Relaxed structures from a DFT study of InCl3 adsorbed on fluorinated bixbyite In2O3(111), with 10.1 F per nm²

They can include metastable forms and reference structures, such as a clean host or a free molecule. Learned potentials proposed many of the starting structures, and made any amorphous part.

A slab (F18In48O63), relaxed in r2SCAN+rVV10 with the first 40 atoms held:
129
Lattice="14.3236 0 0 -7.1618 12.4046 0 0 0 26" pbc="T T F"
O -0.072 6.263 5
O 1.769 9.211 5
O -1.705 9.331 5
O 3.417 6.011 5.369
O -3.668 6.436 5.37
O 0.243 12.359 5.369
O 10.505 0.03 5.508
O 8.788 2.981 5.468
O 1.933 3.287 5.507
O 5.347 3.3 5.468
O 7.343 6.12 5.468
O 9.039 9.083 5.508
In -0.003 8.268 5.784
In 6.966 1.944 5.857
In 9.152 5.06 5.857
In 5.36 5.396 5.857
In -1.804 5.543 5.966
In 3.259 8.071 5.965
In -1.462 11.191 5.966
In 10.611 2.016 6.104
In 3.6 2.203 6.105
In 1.517 5.307 6.093
In 7.268 8.181 6.105
In -3.327 8.433 6.094
In 1.802 11.065 6.093
In 0.326 2.225 6.333
In -5.4 11.005 6.333
In 5.066 11.575 6.333
O 1.904 0.682 6.372
O 12.775 1.308 6.37
O 6.798 10.41 6.373
O 5.116 0.781 6.595
O 11.085 4.04 6.595
O 5.277 7.579 6.595
O -0.346 4.232 6.854
O 3.665 9.989 6.854
O -3.326 10.585 6.854
O 1.596 7.308 7.069
O -1.633 7.364 7.07
O 0.03 10.133 7.069
O 7.247 2.215 7.923
O 5.436 5.056 7.934
O 8.801 5.129 7.921
O 10.58 1.802 8.236
O 3.437 2.37 8.226
O 7.463 8.174 8.234
O -3.913 8.287 8.349
O 1.949 11.637 8.32
O 1.92 4.912 8.364
O 0.315 2.001 8.494
O -5.61 11.121 8.494
O 5.319 11.672 8.481
In 5.351 1.291 8.745
In 10.549 3.991 8.762
In 5.611 7.098 8.78
In 2.043 0.827 8.868
In 12.623 1.308 8.877
In 6.875 10.188 8.862
In 3.511 10.338 8.932
In 7.161 4.088 8.957
In 0.025 4.169 8.995
In -3.608 10.287 9.016
In 8.735 1.168 9.109
In 3.782 4.303 9.127
In 8.955 6.924 9.079
In 1.766 6.995 9.11
In -2.048 7.39 9.114
In 0.223 10.504 9.14
O 5.143 9.066 9.469
O -3.223 12.321 9.514
O -1.907 3.343 9.612
O -0.263 6.306 9.571
O -1.621 9.493 9.577
O 6.85 0.132 9.672
O 10.832 5.869 9.727
O 3.81 6.504 9.732
O 1.792 9.057 9.702
O 5.479 3.114 9.899
O 8.923 3.269 9.969
O 7.068 5.923 9.969
O 1.741 0.764 10.928
O 12.903 0.844 11.024
O 7.158 10.297 11.031
O 3.623 10.839 10.97
O 8.953 7.498 11.097
O 9.074 0.858 11.177
O 0.231 4.068 11.157
O 3.343 4.246 11.233
O -3.867 10.193 11.241
F 1.708 6.553 11.318
O -1.992 7.441 11.426
O 0.153 10.579 11.482
F 5.844 7.515 11.617
In 5.224 9.575 11.63
In -1.471 2.884 11.733
In -3.607 12.316 11.734
In -0.338 6.175 11.768
In -1.73 9.47 11.752
In 7.14 0.22 11.88
In 3.796 6.428 11.902
In 10.596 6.37 11.899
In 1.954 9.589 11.895
O 5.25 1.101 12.028
In 4.978 3.134 11.974
In 7.449 6.068 12.031
In 10.913 0.201 12.072
In 9.126 2.932 12.084
F 7.045 3.606 12.05
In -6.905 12.25 12.095
F -2.129 4.92 12.341
In 8.832 9.203 12.286
O 3.592 8.452 12.415
O 9.193 5.004 12.537
O 11.056 2.237 12.59
In 1.743 3.801 12.608
F 0.234 8.211 12.55
F 5.466 5.289 12.701
F 0.191 2.132 13.009
F -2.05 11.067 12.993
F 5.405 11.462 12.963
F -3.847 8.143 13.223
F 2.358 11.312 13.193
F 7.915 1.581 13.334
F 3.284 2.614 13.313
F -5.006 12.279 13.271
F 7.701 7.649 13.391
F 0.315 5.165 13.487
F 2.875 5.426 13.503
F 7.74 10.456 13.479
